Relaxed point defects in Sr3Ca4O9 (I4/mmm)

Each is one defect in a periodic cell, named by the atoms that it adds and removes. Nearby atoms may have rearranged, and its site needn't be the most stable one. Unless it was free, the lattice is the bulk crystal's, which may come from another functional.

One Sr vacancy (Ca32O72Sr23, charge -2), relaxed in r2SCAN:
127
Lattice="6.9601 -6.9601 0 6.9601 6.9601 0 5.2201 1.74 19.0316" pbc="T T T"
O 5.217 -1.74 0.008
O 8.698 -1.741 0.045
Sr 6.954 0.003 -0.002
O 5.219 1.739 0.025
O 8.697 1.741 0.008
O 12.178 1.739 0.011
Ca 8.69 -5.22 2.502
O 6.951 -3.473 2.522
O 10.434 -3.479 2.519
Ca 5.209 -1.739 2.515
Ca 8.692 -1.738 2.519
Ca 12.174 -1.736 2.502
O 3.479 0.002 2.517
O 6.951 0.004 2.527
O 10.428 0.005 2.522
O 13.913 0.002 2.506
Ca 5.211 1.744 2.517
Ca 8.693 1.745 2.516
Ca 12.173 1.742 2.502
O 6.954 3.477 2.516
O 10.432 3.483 2.513
Ca 8.691 5.224 2.495
O 8.692 -5.218 4.81
Ca 10.432 -3.478 4.848
O 12.174 -1.737 4.81
Ca 6.951 0.001 4.846
O 12.173 1.742 4.812
Ca 6.953 3.503 4.85
Ca 10.431 3.483 4.848
O 8.694 5.222 4.805
Ca 6.949 -3.496 4.853
O 5.211 -1.737 4.854
O 8.691 -1.737 4.866
Ca 3.452 0.001 4.851
Ca 10.451 0.005 4.852
Ca 13.912 0.002 4.858
O 5.215 1.74 4.862
O 8.69 1.742 4.859
O 6.95 -3.528 7.114
O 10.437 -3.482 7.087
O 3.429 -0.008 7.113
O 6.956 -0.003 7.093
O 10.484 -0.001 7.112
O 13.919 -0.002 7.102
O 6.958 3.529 7.111
O 10.439 3.478 7.089
Sr 5.206 -1.751 7.817
Sr 8.703 -1.75 7.798
Sr 5.206 1.748 7.797
Sr 8.704 1.747 7.805
Sr 8.685 -5.233 7.94
Sr 12.186 -1.732 7.941
Sr 12.187 1.726 7.939
Sr 8.685 5.228 7.942
O 10.434 -3.481 8.577
O 6.958 -3.428 8.598
O 3.528 0.003 8.597
O 6.953 0 8.578
O 10.379 -0.001 8.597
O 13.915 -0.004 8.6
O 6.956 3.421 8.595
O 10.433 3.476 8.578
O 12.041 -1.884 10.432
O 8.704 -1.741 10.428
O 5.222 1.733 10.426
O 8.7 1.742 10.426
O 12.049 1.869 10.431
O 15.805 1.882 10.433
O 8.849 5.072 10.432
O 12.181 5.215 10.427
Sr 6.963 -0.002 11.198
Sr 10.569 -0.004 11.227
Sr 13.923 3.348 11.229
Sr 6.962 3.605 11.227
Sr 10.312 6.957 11.229
Sr 10.444 -3.483 11.386
Sr 10.448 3.471 11.381
O 12.159 -1.766 11.904
O 8.679 -1.725 11.913
O 5.242 1.719 11.912
O 8.682 1.715 11.912
O 12.162 1.755 11.904
O 15.687 1.762 11.905
O 8.736 5.181 11.905
O 12.201 5.24 11.911
Ca 12.23 -1.699 14.139
Ca 12.228 1.694 14.139
Ca 15.62 1.693 14.139
Ca 8.661 5.262 14.139
O 10.444 -3.481 14.159
Ca 8.704 -1.742 14.153
O 6.963 -0.002 14.187
O 10.454 -0.004 14.177
Ca 5.226 1.738 14.15
Ca 8.704 1.735 14.151
O 6.966 3.487 14.176
O 10.445 3.476 14.16
O 13.924 3.467 14.178
Ca 12.186 5.218 14.151
O 10.435 6.957 14.177
O 13.924 -0.001 14.366
Ca 10.442 -3.482 16.475
O 12.171 -1.754 16.514
O 8.701 -1.74 16.496
Ca 6.963 -0.002 16.491
Ca 10.454 -0.002 16.491
O 5.223 1.738 16.492
O 8.704 1.737 16.495
O 12.171 1.75 16.517
O 15.673 1.748 16.514
Ca 6.965 3.486 16.49
Ca 10.443 3.477 16.474
Ca 13.924 3.469 16.492
O 8.715 5.206 16.513
O 12.184 5.216 16.495
Ca 10.436 6.956 16.491
Ca 13.922 -0.004 16.569
O 13.918 -3.48 19.029
Sr 8.7 -1.743 19.014
Sr 12.172 -1.743 19.025
O 6.958 0 19.024
O 17.398 0.001 19.029
Sr 5.217 1.742 19.008
Sr 8.701 1.742 19.015
Sr 15.66 1.745 19.025
Sr 8.704 5.215 19.025
Sr 12.175 5.217 19.014

One Sr vacancy (Ca32O72Sr23, charge -1, atomic moments summing to 0.9 μB), loosely relaxed in r2SCAN:
127
Lattice="6.9601 -6.9601 0 6.9601 6.9601 0 5.2201 1.74 19.0316" pbc="T T T"
Sr 6.953 -3.486 0.001
O 5.219 -1.74 0.002
O 8.698 -1.742 0.031
Sr 10.443 0.005 0
O 5.219 1.739 0.011
O 8.698 1.739 0.002
O 12.178 1.739 0.007
Ca 8.689 -5.22 2.516
O 6.951 -3.473 2.533
O 10.436 -3.481 2.53
Ca 5.209 -1.738 2.519
Ca 8.695 -1.741 2.521
Ca 12.173 -1.736 2.514
O 3.477 0.003 2.528
O 6.954 0.001 2.533
O 10.428 0.006 2.533
O 13.915 0 2.521
Ca 5.214 1.741 2.52
Ca 8.691 1.745 2.519
Ca 12.175 1.739 2.518
O 6.954 3.479 2.527
O 10.434 3.48 2.526
Ca 8.693 5.222 2.513
O 8.695 -5.221 4.845
O 12.176 -1.74 4.841
Ca 6.949 0.004 4.847
Ca 6.954 3.491 4.849
Ca 10.43 3.486 4.848
O 8.691 5.222 4.844
Ca 6.952 -3.491 4.853
Ca 10.431 -3.475 4.851
O 5.215 -1.739 4.871
O 8.689 -1.736 4.876
Ca 3.463 -0.003 4.851
Ca 10.444 0 4.852
Ca 13.91 0.003 4.853
O 5.212 1.741 4.875
O 8.695 1.74 4.874
O 12.17 1.743 4.851
O 6.951 -3.516 7.112
O 10.437 -3.483 7.098
O 3.436 -0.008 7.112
O 6.955 -0.003 7.1
O 10.475 -0.001 7.111
O 13.919 -0.004 7.101
O 6.957 3.519 7.11
O 10.437 3.48 7.097
Sr 5.208 -1.748 7.79
Sr 8.702 -1.747 7.776
Sr 5.209 1.745 7.775
Sr 8.702 1.744 7.78
Sr 8.684 -5.232 7.858
Sr 12.186 -1.733 7.866
Sr 12.186 1.727 7.854
Sr 8.686 5.226 7.864
O 10.432 -3.482 8.588
O 6.955 -3.441 8.598
O 3.516 0 8.597
O 6.955 -0.001 8.585
O 10.393 0.003 8.597
O 13.915 -0.002 8.597
O 6.959 3.432 8.595
O 10.435 3.474 8.587
O 12.061 -1.866 10.446
O 8.717 -1.753 10.429
O 5.204 1.746 10.43
O 8.715 1.757 10.427
O 12.063 1.859 10.443
O 15.777 1.857 10.449
O 8.834 5.087 10.445
O 12.164 5.205 10.428
Sr 6.963 0.001 11.189
Sr 10.533 0.004 11.228
Sr 13.915 3.396 11.23
Sr 6.97 3.562 11.23
Sr 10.352 6.951 11.234
Sr 10.439 -3.483 11.385
Sr 10.444 3.471 11.377
O 8.68 -1.723 11.913
O 12.194 -1.735 11.891
O 5.24 1.719 11.914
O 8.686 1.716 11.911
O 12.194 1.73 11.883
O 15.644 1.726 11.889
O 8.701 5.213 11.886
O 12.198 5.239 11.912
O 10.445 -3.484 14.131
O 10.447 3.477 14.126
Ca 8.704 -1.741 14.163
Ca 12.222 -1.702 14.164
O 6.966 -0.003 14.182
O 10.454 0 14.163
Ca 5.231 1.732 14.165
Ca 8.699 1.735 14.161
Ca 12.223 1.7 14.154
Ca 15.625 1.703 14.166
O 6.963 3.49 14.163
O 13.921 3.468 14.163
Ca 12.189 5.226 14.162
Ca 8.668 5.253 14.154
O 10.43 6.958 14.161
O 13.927 -0.001 14.354
Ca 10.442 -3.48 16.488
O 12.174 -1.753 16.509
O 8.702 -1.741 16.489
Ca 6.963 0 16.509
Ca 10.452 -0.003 16.502
O 5.22 1.74 16.489
O 8.706 1.738 16.488
O 12.172 1.749 16.501
O 15.674 1.747 16.508
Ca 6.965 3.482 16.503
Ca 10.443 3.479 16.484
Ca 13.925 3.471 16.503
O 8.713 5.208 16.5
O 12.183 5.215 16.488
Ca 10.441 6.957 16.503
Ca 13.922 -0.003 16.581
Sr 8.7 -1.741 19.019
O 6.959 0 19.028
Sr 5.218 1.74 19.018
Sr 8.7 1.741 19.02
Sr 12.174 1.744 19.03
O 6.959 3.48 19.029
Sr 8.704 5.214 19.029
Sr 12.178 5.219 19.02
O 10.438 6.96 19.028

One Ca vacancy (Ca31O72Sr24, charge -2), relaxed in r2SCAN:
127
Lattice="6.9601 -6.9601 0 6.9601 6.9601 0 5.2201 1.74 19.0316" pbc="T T T"
O 8.699 -5.216 0.002
O 5.22 -1.738 0.006
O 12.177 -1.738 0.001
O 8.698 1.74 0.006
O 8.703 5.217 0.029
O 5.221 1.738 0.086
O 12.182 1.736 0.084
O 8.699 -1.743 0.357
Ca 8.698 -5.206 2.482
Ca 5.232 -1.739 2.485
Ca 12.164 -1.74 2.482
O 3.474 -0.006 2.529
O 13.92 -0.001 2.526
Ca 5.213 1.746 2.475
Ca 8.699 1.726 2.485
Ca 12.173 1.745 2.474
O 6.965 3.484 2.529
O 10.429 3.491 2.528
Ca 8.692 5.226 2.479
O 6.942 -3.494 2.558
O 10.451 -3.492 2.555
Ca 8.693 -1.736 2.566
O 6.939 0.02 2.559
O 10.453 0.016 2.558
Ca 6.939 -3.496 4.848
Ca 10.448 -3.492 4.847
Ca 3.465 0.002 4.832
Ca 6.942 0.013 4.847
Ca 10.453 0.018 4.848
Ca 13.917 -0.001 4.834
Ca 6.954 3.492 4.832
Ca 10.433 3.483 4.831
O 8.693 -5.221 4.862
O 5.211 -1.737 4.876
O 12.177 -1.737 4.861
O 5.217 1.74 4.91
O 8.693 1.745 4.877
O 12.177 1.74 4.898
O 8.696 5.221 4.877
O 8.697 -1.739 4.983
O 6.947 -3.5 7.115
O 10.448 -3.492 7.104
O 3.468 -0.002 7.109
O 6.948 0.007 7.109
O 10.457 0.009 7.115
O 13.92 -0.004 7.107
O 6.958 3.489 7.109
O 10.437 3.479 7.096
Sr 8.7 -1.743 7.684
Sr 8.698 -5.22 7.832
Sr 5.214 -1.744 7.793
Sr 12.175 -1.744 7.833
Sr 5.215 1.741 7.756
Sr 8.699 1.74 7.791
Sr 12.176 1.739 7.788
Sr 8.698 5.217 7.788
O 6.963 -3.466 8.604
O 10.43 -3.477 8.596
O 3.489 -0.004 8.6
O 6.96 -0.005 8.599
O 10.421 -0.008 8.604
O 13.916 -0.002 8.601
O 6.96 3.466 8.599
O 10.435 3.478 8.59
O 12.171 -1.759 10.427
O 8.71 -1.745 10.438
O 5.223 1.743 10.433
O 8.706 1.752 10.433
O 12.167 1.758 10.424
O 15.681 1.753 10.426
O 8.726 5.198 10.426
O 12.173 5.216 10.433
Sr 6.966 -0.002 11.282
Sr 10.451 -0.002 11.256
Sr 13.924 -0.001 11.34
Sr 6.965 3.488 11.277
Sr 13.926 3.473 11.258
Sr 10.436 6.959 11.274
Sr 10.442 -3.479 11.377
Sr 10.445 3.478 11.387
O 8.691 -1.727 11.929
O 12.173 -1.747 11.917
O 5.236 1.727 11.922
O 8.692 1.722 11.922
O 12.178 1.745 11.916
O 15.67 1.747 11.916
O 8.71 5.214 11.918
O 12.2 5.232 11.921
O 13.928 -0.005 13.819
O 10.446 -3.484 14.057
O 6.966 -0.003 14.115
O 10.46 -0.001 14.144
O 6.967 3.492 14.137
O 10.447 3.477 14.054
O 13.925 3.465 14.144
O 10.433 6.959 14.137
Ca 8.718 -1.753 14.192
Ca 12.243 -1.683 14.227
Ca 5.22 1.746 14.19
Ca 8.717 1.746 14.192
Ca 12.251 1.674 14.225
Ca 15.607 1.681 14.226
Ca 12.178 5.208 14.192
Ca 8.649 5.278 14.225
Ca 10.445 -3.484 16.47
O 12.051 -1.88 16.489
O 8.685 -1.723 16.485
Ca 6.965 -0.002 16.495
Ca 10.522 -0.004 16.503
O 5.243 1.717 16.482
O 8.687 1.718 16.484
O 12.05 1.871 16.489
O 15.801 1.87 16.488
Ca 13.926 3.398 16.504
Ca 10.446 3.479 16.467
Ca 6.966 3.552 16.502
O 8.84 5.081 16.487
O 12.206 5.235 16.484
Ca 10.37 6.954 16.503
Sr 12.173 -5.212 18.995
Sr 8.713 -1.754 18.998
Sr 12.22 -1.697 18.961
Sr 15.62 -1.699 18.958
Sr 12.224 1.696 18.963
Sr 15.613 1.699 18.96
Sr 8.708 1.753 18.997
Sr 12.167 5.212 18.997

One O vacancy (Ca32O71Sr24, charge +2), relaxed in r2SCAN:
127
Lattice="6.9601 -6.9601 0 6.9601 6.9601 0 5.2201 1.74 19.0316" pbc="T T T"
Sr 6.879 -3.559 0
Sr 3.46 -3.46 -0.001
Sr 0.021 -0.019 -0.002
Sr 3.461 -0.019 -0.001
Sr 6.877 0.083 0
O 8.7 1.682 -0.001
Ca 8.699 -5.216 2.534
O 6.999 -3.436 2.499
O 10.397 -3.435 2.499
Ca 5.219 -1.737 2.536
Ca 12.176 -1.738 2.533
O 3.487 0.012 2.518
O 6.998 -0.037 2.5
O 10.395 -0.041 2.498
O 13.906 0.015 2.517
Ca 8.698 1.741 2.535
O 6.946 3.471 2.516
O 10.447 3.475 2.518
Ca 8.693 5.223 2.536
Ca 5.213 1.743 2.554
Ca 12.173 1.742 2.551
Ca 8.697 -1.739 2.782
O 5.216 1.742 4.84
O 12.176 1.743 4.837
O 8.693 -5.208 4.857
Ca 6.927 -3.503 4.888
Ca 10.46 -3.506 4.89
O 5.222 -1.737 4.86
O 12.165 -1.738 4.857
Ca 3.467 -0.001 4.863
Ca 6.928 0.027 4.888
Ca 10.464 0.032 4.887
Ca 13.919 -0.004 4.862
O 8.694 1.733 4.859
Ca 6.96 3.49 4.862
Ca 10.428 3.487 4.863
O 8.696 5.222 4.856
O 8.697 -1.739 4.966
O 6.944 -3.493 7.122
O 10.451 -3.494 7.122
O 3.483 0.006 7.114
O 6.946 0.01 7.122
O 10.45 0.014 7.122
O 13.913 0.005 7.11
O 6.951 3.474 7.114
O 10.445 3.472 7.115
Sr 8.695 -5.225 7.805
Sr 5.216 -1.74 7.8
Sr 8.697 -1.74 7.76
Sr 12.181 -1.738 7.803
Sr 5.218 1.738 7.843
Sr 8.696 1.74 7.799
Sr 12.18 1.736 7.849
Sr 8.695 5.222 7.796
O 6.966 -3.473 8.606
O 10.43 -3.474 8.604
O 3.476 -0.006 8.601
O 6.963 -0.007 8.606
O 10.431 -0.008 8.606
O 13.921 -0.006 8.599
O 6.963 3.481 8.6
O 10.431 3.484 8.6
O 8.701 -1.733 10.429
O 12.191 -1.73 10.422
O 5.23 1.738 10.427
O 8.7 1.74 10.426
O 12.192 1.736 10.423
O 15.655 1.735 10.421
O 8.7 5.229 10.422
O 12.186 5.228 10.426
Sr 10.442 -3.475 11.179
Sr 6.968 0.001 11.231
Sr 10.442 0 11.224
Sr 6.966 3.482 11.225
Sr 10.445 3.484 11.184
Sr 13.927 3.487 11.223
Sr 10.446 6.962 11.226
Sr 13.926 0.001 11.266
O 12.172 -1.752 11.906
O 8.709 -1.742 11.916
O 5.218 1.749 11.912
O 8.712 1.748 11.912
O 12.171 1.755 11.905
O 15.678 1.755 11.905
O 8.716 5.211 11.906
O 12.18 5.217 11.912
Ca 12.16 -1.769 14.141
O 13.925 0.002 14.057
Ca 12.16 1.767 14.14
Ca 15.696 1.766 14.14
Ca 8.732 5.194 14.142
O 10.446 -3.48 14.188
Ca 8.702 -1.735 14.166
O 6.966 0 14.17
O 10.456 -0.001 14.169
Ca 5.232 1.734 14.165
Ca 8.703 1.732 14.165
O 6.967 3.487 14.167
O 10.445 3.48 14.184
O 13.928 3.469 14.168
Ca 12.196 5.223 14.165
O 10.44 6.958 14.166
Ca 13.925 -0.002 16.238
Ca 10.449 -3.484 16.473
O 8.718 -1.754 16.512
O 12.226 -1.697 16.531
Ca 6.969 -0.003 16.49
Ca 10.446 0.002 16.492
O 5.218 1.748 16.511
O 12.228 1.696 16.53
O 15.621 1.697 16.528
O 8.715 1.75 16.511
Ca 6.966 3.483 16.49
Ca 10.448 3.477 16.471
Ca 13.925 3.479 16.491
O 12.173 5.209 16.511
O 8.666 5.261 16.529
Ca 10.444 6.962 16.49
O 10.442 -3.478 19.028
O 13.923 -3.421 19.027
O 6.962 0.002 19.028
O 10.496 0.001 19.029
O 17.345 -0.001 19.027
Sr 15.744 1.821 19.029
O 10.442 3.482 19.028
Sr 8.784 5.137 19.029
Sr 12.204 5.242 19.029

One O vacancy (Ca32O71Sr24, charge +1, atomic moments summing to 0.2 μB), relaxed in r2SCAN:
127
Lattice="6.9601 -6.9601 0 6.9601 6.9601 0 5.2201 1.74 19.0316" pbc="T T T"
Sr 3.472 -3.469 -0.001
Sr 6.922 -3.517 0
Sr 0.012 -0.01 -0.002
Sr 3.47 -0.009 -0.001
Sr 6.924 0.039 0.001
Sr 10.477 0.039 -0.002
O 8.701 1.713 -0.002
Sr 6.97 3.491 -0.002
Ca 8.697 -5.218 2.527
O 6.977 -3.459 2.523
O 10.416 -3.457 2.523
Ca 5.217 -1.739 2.528
Ca 12.176 -1.739 2.526
O 3.482 0.006 2.526
O 6.974 -0.014 2.524
O 10.419 -0.016 2.523
O 13.911 0.008 2.525
Ca 5.213 1.745 2.534
Ca 8.696 1.741 2.528
Ca 12.173 1.745 2.532
O 6.953 3.477 2.526
O 10.439 3.481 2.527
Ca 8.693 5.225 2.527
Ca 8.696 -1.736 2.698
O 12.175 1.743 4.849
O 8.694 -5.213 4.869
Ca 6.932 -3.5 4.873
Ca 10.455 -3.499 4.874
O 5.217 -1.737 4.873
O 8.697 -1.739 4.945
O 12.171 -1.737 4.868
Ca 3.468 0.001 4.857
Ca 6.934 0.022 4.872
Ca 10.457 0.026 4.872
Ca 13.917 0 4.856
O 5.215 1.742 4.853
O 8.694 1.741 4.873
Ca 6.956 3.489 4.857
Ca 10.431 3.486 4.857
O 8.696 5.222 4.869
O 6.943 -3.497 7.119
O 10.453 -3.495 7.121
O 3.482 0.007 7.115
O 6.945 0.013 7.117
O 10.455 0.015 7.119
O 13.912 0.006 7.111
O 6.95 3.476 7.115
O 10.446 3.472 7.117
Sr 8.697 -1.739 7.736
Sr 8.694 -5.225 7.795
Sr 5.217 -1.74 7.783
Sr 12.181 -1.738 7.794
Sr 5.219 1.738 7.828
Sr 8.696 1.74 7.782
Sr 12.18 1.736 7.84
Sr 8.695 5.222 7.785
O 6.97 -3.467 8.605
O 10.426 -3.47 8.605
O 3.477 -0.008 8.603
O 6.967 -0.011 8.602
O 10.424 -0.012 8.604
O 13.923 -0.008 8.6
O 6.965 3.48 8.602
O 10.43 3.486 8.603
O 8.7 -1.731 10.427
O 12.197 -1.725 10.423
O 5.232 1.737 10.424
O 8.698 1.741 10.424
O 12.197 1.732 10.423
O 15.651 1.729 10.423
O 8.696 5.233 10.425
O 12.186 5.229 10.424
Sr 10.442 -3.475 11.188
Sr 6.968 0.001 11.241
Sr 10.442 0 11.233
Sr 6.967 3.483 11.241
Sr 10.444 3.485 11.197
Sr 13.928 3.487 11.233
Sr 10.446 6.962 11.242
Sr 13.926 0.001 11.291
O 12.168 -1.754 11.908
O 8.71 -1.743 11.916
O 8.712 1.747 11.912
O 5.217 1.75 11.91
O 12.169 1.757 11.906
O 15.68 1.758 11.908
O 8.718 5.209 11.911
O 12.181 5.216 11.912
O 13.925 0 14.078
O 10.447 -3.482 14.175
Ca 12.164 -1.764 14.156
Ca 8.706 -1.738 14.172
O 6.967 0 14.156
O 10.451 -0.001 14.156
Ca 5.232 1.736 14.171
Ca 8.705 1.733 14.171
Ca 12.168 1.76 14.155
Ca 15.689 1.761 14.156
O 6.968 3.482 14.152
O 10.447 3.479 14.172
O 13.927 3.476 14.156
Ca 8.728 5.199 14.157
Ca 12.193 5.222 14.171
O 10.445 6.959 14.152
Ca 13.926 -0.001 16.324
Ca 10.449 -3.481 16.493
O 8.71 -1.747 16.503
O 12.205 -1.722 16.506
Ca 6.969 -0.001 16.498
Ca 10.446 -0.001 16.499
O 5.222 1.741 16.502
O 8.71 1.744 16.502
O 12.204 1.719 16.506
O 15.647 1.72 16.506
Ca 6.966 3.478 16.497
Ca 10.449 3.479 16.492
Ca 13.926 3.478 16.499
O 8.686 5.236 16.506
O 12.182 5.215 16.502
Ca 10.445 6.958 16.497
O 10.441 -3.48 19.028
O 13.921 -3.449 19.026
O 6.961 0 19.028
O 10.47 0.002 19.029
O 17.371 0.001 19.027
O 10.441 3.48 19.028
Sr 8.74 5.182 19.029

One interstitial Sr atom (Ca32O72Sr25, charge +2), relaxed in r2SCAN:
129
Lattice="6.9601 -6.9601 0 6.9601 6.9601 0 5.2201 1.74 19.0316" pbc="T T T"
Sr 6.957 -3.49 0.004
O 5.219 -1.755 0.013
Sr 3.482 -0.011 0.01
Sr 6.956 -0.014 0.003
O 5.221 1.73 0.024
O 8.694 1.732 0.006
Sr 10.439 3.468 0.005
O 8.7 5.207 0.01
Ca 8.71 -5.231 2.441
Ca 12.18 -1.76 2.377
Ca 8.687 1.728 2.441
O 6.958 -3.509 2.531
O 10.425 -3.533 2.493
Ca 5.22 -1.775 2.482
Ca 8.688 -1.776 2.458
O 3.486 -0.027 2.532
O 6.956 -0.027 2.528
O 10.405 -0.008 2.468
O 13.955 -0.009 2.47
Ca 5.221 1.708 2.489
Ca 12.179 1.719 2.453
O 6.975 3.429 2.493
O 10.443 3.451 2.534
Ca 8.713 5.184 2.465
O 12.181 -1.815 4.604
Ca 10.349 0.046 4.699
Ca 14.019 0.057 4.702
Ca 6.933 -3.509 4.834
Ca 10.384 -3.531 4.757
O 8.719 -1.784 4.823
Ca 3.489 -0.094 4.807
Ca 6.96 -0.094 4.806
O 12.182 1.638 4.788
Ca 7.015 3.421 4.755
Ca 10.476 3.446 4.834
O 8.682 5.171 4.844
O 8.723 -5.244 4.895
O 5.224 -1.796 4.866
O 5.222 1.695 4.93
O 8.685 1.712 4.897
Sr 12.181 -1.442 6.777
O 6.945 -3.531 7.115
O 3.482 -0.108 7.077
O 6.965 -0.116 7.079
O 10.336 0.021 7.06
O 14.021 0.034 7.056
O 10.473 3.42 7.112
O 10.619 -3.361 7.176
O 6.774 3.595 7.18
Sr 5.221 1.604 7.486
Sr 8.708 -5.263 7.57
Sr 8.698 1.693 7.552
Sr 5.224 -1.832 7.769
Sr 8.714 5.155 7.818
Sr 8.694 -1.805 7.867
Sr 12.181 1.642 8.058
O 10.657 -0.382 8.477
O 13.719 -0.382 8.472
O 10.238 -3.737 8.581
O 6.979 -3.582 8.605
O 3.467 -0.029 8.56
O 6.976 -0.011 8.561
O 7.203 3.236 8.576
O 10.422 3.381 8.6
Sr 12.203 -2.655 9.307
O 12.181 5.277 10.391
O 8.885 -1.749 10.509
O 8.683 1.795 10.545
O 15.668 1.803 10.538
O 12.183 1.863 10.498
O 5.221 2.103 10.494
O 8.49 5.202 10.504
O 12.173 -0.905 10.659
Sr 6.946 0.055 11.107
Sr 10.447 7.014 11.104
Sr 10.447 3.516 11.213
Sr 13.904 3.515 11.247
Sr 10.331 0.086 11.609
Sr 14.021 0.087 11.601
Sr 10.296 -3.494 11.74
O 12.181 -1.861 11.805
Sr 7.1 3.461 11.754
O 5.216 1.725 11.936
O 12.174 5.283 11.882
O 8.553 -1.669 11.964
O 15.674 1.749 12.032
O 8.691 1.756 12.039
O 12.172 1.806 11.974
O 8.841 5.288 11.956
O 10.434 -3.452 14.165
O 6.952 0.024 14.231
O 10.441 0.006 14.171
O 13.915 0.005 14.165
Ca 5.22 1.678 14.247
Ca 12.176 1.818 14.233
O 6.967 3.506 14.172
O 10.435 3.498 14.205
O 13.921 3.5 14.19
Ca 12.179 5.242 14.18
O 10.449 6.984 14.223
Ca 8.618 -1.707 14.259
Ca 12.178 -1.693 14.257
Ca 8.714 1.733 14.287
Ca 15.649 1.731 14.279
Ca 8.785 5.252 14.253
Ca 10.444 -3.475 16.549
O 8.704 -1.736 16.534
O 12.181 -1.732 16.526
O 8.706 1.743 16.545
O 12.182 1.74 16.523
O 15.652 1.747 16.529
O 5.226 1.754 16.517
O 8.699 5.221 16.524
O 12.182 5.219 16.505
Ca 6.956 -0.006 16.573
Ca 10.444 0.001 16.566
Ca 13.92 -0.002 16.558
Ca 6.963 3.486 16.55
Ca 10.454 3.485 16.56
Ca 13.912 3.49 16.553
Ca 10.452 6.958 16.564
O 13.917 -0.014 19.025
Sr 5.224 1.737 19.01
Sr 15.655 1.735 19.012
O 6.962 3.475 19.029
O 17.399 3.473 19.015
Sr 8.7 5.206 19.016
Sr 12.181 5.207 19.013
O 10.441 6.95 19.002

One interstitial Ca atom (Ca33O72Sr24, charge +2), relaxed in r2SCAN:
129
Lattice="6.9601 -6.9601 0 6.9601 6.9601 0 5.2201 1.74 19.0316" pbc="T T T"
Sr 6.953 -3.487 0.006
Sr 10.432 -3.486 0.004
O 5.215 -1.752 0.013
Sr 3.476 -0.012 0.032
Sr 6.951 -0.008 0.005
O 1.734 1.731 0.019
O 5.213 1.733 0.03
Sr 10.431 3.473 0
O 8.692 5.211 0.019
Ca 12.183 -1.753 2.432
Ca 8.691 1.739 2.447
Ca 12.19 1.739 2.448
Ca 8.696 -5.23 2.472
O 6.969 -3.492 2.529
O 10.438 -3.515 2.511
Ca 5.223 -1.76 2.492
Ca 8.691 -1.765 2.457
O 3.482 -0.013 2.547
O 6.958 -0.015 2.522
O 10.423 -0.003 2.452
O 13.943 -0.011 2.504
Ca 5.224 1.72 2.495
O 6.968 3.457 2.509
O 10.44 3.471 2.52
Ca 8.705 5.202 2.494
O 12.183 -1.756 4.732
Ca 10.403 0.039 4.689
Ca 6.956 -3.506 4.847
Ca 10.379 -3.523 4.772
O 8.73 -1.767 4.809
Ca 6.973 -0.082 4.799
Ca 3.49 -0.047 4.82
Ca 13.947 0.054 4.773
O 12.202 1.707 4.757
Ca 7.004 3.438 4.774
Ca 10.511 3.45 4.814
O 8.713 -5.245 4.904
O 5.237 -1.769 4.878
O 5.238 1.718 4.927
O 8.692 1.724 4.861
O 8.704 5.188 4.905
O 10.496 0.115 6.939
Sr 12.04 -1.616 7.023
O 6.958 -3.532 7.139
O 10.405 -3.524 7.125
O 3.522 -0.052 7.099
O 7.016 -0.138 7.074
O 13.952 0.012 7.119
O 10.499 3.405 7.085
O 6.792 3.57 7.208
Sr 8.765 1.613 7.446
Sr 5.249 1.624 7.514
Sr 8.758 5.187 7.564
Sr 8.713 -5.259 7.737
Sr 5.25 -1.808 7.736
Sr 8.718 -1.788 7.941
Sr 12.207 1.677 8.014
O 10.441 -0.075 8.424
O 10.854 -3.361 8.542
O 13.702 -0.461 8.525
O 7.536 3.267 8.473
O 7.063 -3.555 8.628
O 3.45 0.019 8.585
O 6.942 0.005 8.554
O 10.518 3.492 8.565
Ca 12.905 -2.73 9.511
O 15.636 1.76 10.445
O 12.145 5.284 10.397
O 8.721 -1.739 10.481
O 12.185 1.824 10.482
O 5.334 2.156 10.476
O 8.249 5.026 10.497
O 11.987 -1.125 10.558
O 8.632 1.752 10.596
Sr 6.92 0.022 11.111
Sr 10.38 3.501 11.057
Sr 10.401 6.978 11.174
Sr 13.856 3.505 11.32
Sr 10.319 -3.458 11.52
Sr 13.896 0.065 11.484
Sr 10.312 0.064 11.6
O 12.259 -1.902 11.81
O 5.166 1.703 11.893
O 15.646 1.747 11.938
O 12.109 5.245 11.888
O 8.729 5.265 11.904
O 8.564 -1.694 11.958
O 12.103 1.797 11.959
Sr 7.083 3.353 11.988
O 8.767 1.759 12.087
O 10.422 -3.462 14.1
O 13.889 0.001 14.125
O 13.891 3.49 14.145
Ca 8.617 -1.732 14.238
O 6.931 0.024 14.217
O 10.425 -0.013 14.173
Ca 15.629 1.739 14.215
Ca 12.149 1.806 14.228
Ca 12.15 5.225 14.185
O 10.416 6.969 14.167
Ca 12.14 -1.699 14.257
Ca 5.17 1.668 14.254
Ca 8.733 1.701 14.339
O 6.942 3.481 14.283
O 10.405 3.498 14.253
Ca 8.759 5.251 14.258
Ca 10.426 -3.48 16.536
O 8.684 -1.749 16.516
O 12.161 -1.733 16.524
Ca 13.91 0.002 16.539
O 5.191 1.735 16.522
O 12.171 1.733 16.519
O 15.644 1.745 16.491
Ca 13.897 3.48 16.539
O 8.687 5.231 16.531
O 12.169 5.223 16.507
Ca 6.938 -0.012 16.573
Ca 10.434 -0.014 16.583
O 8.697 1.724 16.579
Ca 6.945 3.477 16.591
Ca 10.441 3.487 16.576
Ca 10.427 6.953 16.56
O 10.433 -3.484 18.998
O 13.91 -0.008 19.011
Sr 15.653 1.731 19
O 13.912 3.472 19.023
Sr 12.178 5.208 19.029
O 10.435 6.95 19.018
Sr 12.173 8.693 19.03
